Relaxed surfaces of AgZnIn4 (P4/nbm)

Miller indices refer to the conventional cell with roughly a = 6.9 Å, c = 5.5 Å. A slab's termination, or an adsorbate's site, needn't be the most stable one. Unless it was free, the lattice is the bulk crystal's, which may come from another functional.

A (110) slab (6 Ag, 24 In and 6 Zn atoms), relaxed in r2SCAN with the first 12 atoms held:
36
Lattice="5.5081 0 0 0 9.8214 0 0 0 27.6062" pbc="T T F"
In 4.121 2.455 12.111
In 1.387 7.366 12.111
Ag 0 0 13.04
Zn 2.754 0 13.04
Ag 0 4.911 13.04
Zn 2.754 4.911 13.04
In 1.387 2.455 13.97
In 4.121 7.366 13.97
In 4.121 0.929 15.496
In 4.121 3.981 15.496
In 1.387 5.84 15.496
In 1.387 8.892 15.496
In 1.384 2.455 7.42
In 4.124 7.366 7.42
Zn 2.754 0 8.147
Zn 2.754 4.911 8.147
Ag 0 0 8.187
Ag 0 4.911 8.187
In 4.125 2.455 8.95
In 1.383 7.366 8.95
In 1.403 0.939 10.618
In 1.403 3.972 10.618
In 4.105 5.85 10.618
In 4.105 8.883 10.618
In 1.402 2.455 17.143
In 4.106 7.366 17.143
Ag 0 0 17.905
Zn 2.754 0 17.914
Ag 0 4.911 17.905
Zn 2.754 4.911 17.914
In 4.119 2.455 19.15
In 1.389 7.366 19.15
In 1.395 0.861 20.484
In 1.395 4.049 20.484
In 4.113 5.772 20.484
In 4.113 8.96 20.484

A (110) slab (6 Ag, 24 In and 6 Zn atoms), relaxed in r2SCAN:
36
Lattice="5.5081 0 0 0 9.8214 0 0 0 29.1321" pbc="T T F"
In 4.119 0.917 7.337
In 1.389 8.905 7.337
In 1.389 2.413 8.547
In 4.119 7.409 8.547
Ag 0 4.911 9.52
Zn 2.754 4.911 9.49
Ag 0 0 9.904
Zn 2.754 0 9.893
In 4.13 2.525 10.42
In 1.378 7.297 10.42
In 1.395 4.07 12.041
In 4.113 5.752 12.041
In 1.42 1.057 12.195
In 4.088 8.765 12.195
In 4.139 2.473 13.554
In 1.369 7.349 13.554
Ag 0 0 14.566
Zn 2.754 0 14.566
Ag 0 4.911 14.566
Zn 2.754 4.911 14.566
In 1.369 2.473 15.578
In 4.139 7.349 15.578
In 4.088 1.057 16.937
In 1.42 8.765 16.937
In 4.113 4.07 17.091
In 1.395 5.752 17.091
In 1.378 2.525 18.712
In 4.13 7.297 18.712
Ag 0 0 19.229
Zn 2.754 0 19.239
Ag 0 4.911 19.612
Zn 2.754 4.911 19.642
In 4.119 2.413 20.585
In 1.389 7.409 20.585
In 1.389 0.917 21.795
In 4.119 8.905 21.795

A (211) slab (8 Ag, 32 In and 8 Zn atoms), relaxed in r2SCAN:
48
Lattice="8.8639 0 0 2.0184 11.0782 0 0 0 23.8688" pbc="T T F"
In 8.304 1.197 7.648
Zn 4.992 4.809 7.598
Ag 5.969 10.364 7.575
In 9.316 6.701 7.701
In 2.282 3.913 7.822
In 5.972 7.481 7.808
In 4.995 1.955 7.93
In 3.255 9.471 7.869
In 7.629 4.195 8.064
In 8.679 9.709 8.079
Zn 2.237 1.091 8.481
Ag 3.271 6.577 8.62
Ag 0.613 2.704 10
Zn 1.681 8.244 9.982
In 4.954 4.722 10.394
In 7.636 7.207 10.44
In 6.005 10.276 10.393
In 6.699 1.661 10.529
In 1.549 5.38 10.695
In 2.648 10.92 10.708
In 3.365 2.242 10.955
In 4.412 7.825 11.006
Zn 7.697 4.37 11.088
Ag 8.76 9.839 11.11
Zn 5.203 0.372 12.78
Ag 6.16 5.981 12.759
In 0.672 2.5 12.914
In 1.643 7.995 12.863
In 3.407 4.9 13.161
In 4.507 10.44 13.174
In 6.201 3.08 13.34
In 7.283 8.613 13.429
In 7.947 0.02 13.475
In 8.914 5.544 13.476
Ag 3.424 2.037 13.869
Zn 4.374 7.576 13.886
Ag 2.785 9.243 15.249
Zn 1.8 3.65 15.387
In 5.271 0.547 15.805
In 6.24 6.111 15.79
In 7.906 2.787 15.939
In 1.755 0.829 16.047
In 2.8 6.349 16
In 8.947 8.339 16.061
In 4.597 3.545 16.221
In 5.603 9.119 16.167
Ag 8.95 5.456 16.294
Zn 9.927 11.011 16.27

A (100) slab (4 Ag, 16 In and 4 Zn atoms), relaxed in r2SCAN:
24
Lattice="5.5081 0 0 0 6.9448 0 0 0 26.9752" pbc="T T F"
In 4.104 4.06 7.206
In 1.404 6.357 7.206
Zn 2.754 1.736 8.262
Ag 0 1.736 8.368
In 1.4 4.11 9.26
In 4.109 6.307 9.26
In 1.426 0.599 10.654
In 4.083 2.874 10.654
Ag 0 5.209 11.713
Zn 2.754 5.209 11.721
In 4.126 0.681 12.798
In 1.382 2.792 12.798
In 4.126 4.153 14.177
In 1.382 6.264 14.177
Ag 0 1.736 15.262
Zn 2.754 1.736 15.254
In 1.426 4.071 16.321
In 4.083 6.346 16.321
In 1.4 0.638 17.715
In 4.109 2.835 17.715
Ag 0 5.209 18.608
Zn 2.754 5.209 18.714
In 4.104 0.588 19.769
In 1.404 2.885 19.769

A (101) slab (6 Ag, 24 In and 6 Zn atoms), relaxed in r2SCAN:
36
Lattice="6.9448 0 0 0 8.8639 0 0 0 26.0217" pbc="T T F"
In 2.929 4.659 7.161
In 6.717 8.757 7.264
Zn 5.118 6.468 7.706
Ag 1.581 2.071 7.766
In 2.898 8.215 7.898
In 6.271 3.899 7.97
In 4.138 2.091 9.152
In 0.716 6.464 9.282
Zn 1.698 3.828 9.815
Ag 5.169 8.245 9.865
In 4.044 5.507 10.204
In 0.586 1.092 10.305
In 6.222 3.834 11.458
In 2.767 8.235 11.529
Zn 5.108 1.114 11.895
Ag 1.691 5.513 12
In 2.799 2.779 12.283
In 6.278 7.196 12.355
In 0.667 1.053 13.667
In 4.146 5.471 13.739
Ag 5.254 2.736 14.021
Zn 1.837 7.136 14.126
In 4.177 0.015 14.493
In 0.723 4.416 14.564
In 6.359 7.158 15.717
In 2.901 2.742 15.818
Ag 1.776 0.005 16.156
Zn 5.247 4.422 16.206
In 6.229 1.786 16.74
In 2.807 6.158 16.87
In 4.047 0.035 18.124
In 0.674 4.351 18.052
Zn 1.827 1.782 18.316
Ag 5.364 6.179 18.256
In 0.227 8.356 18.758
In 4.016 3.591 18.861
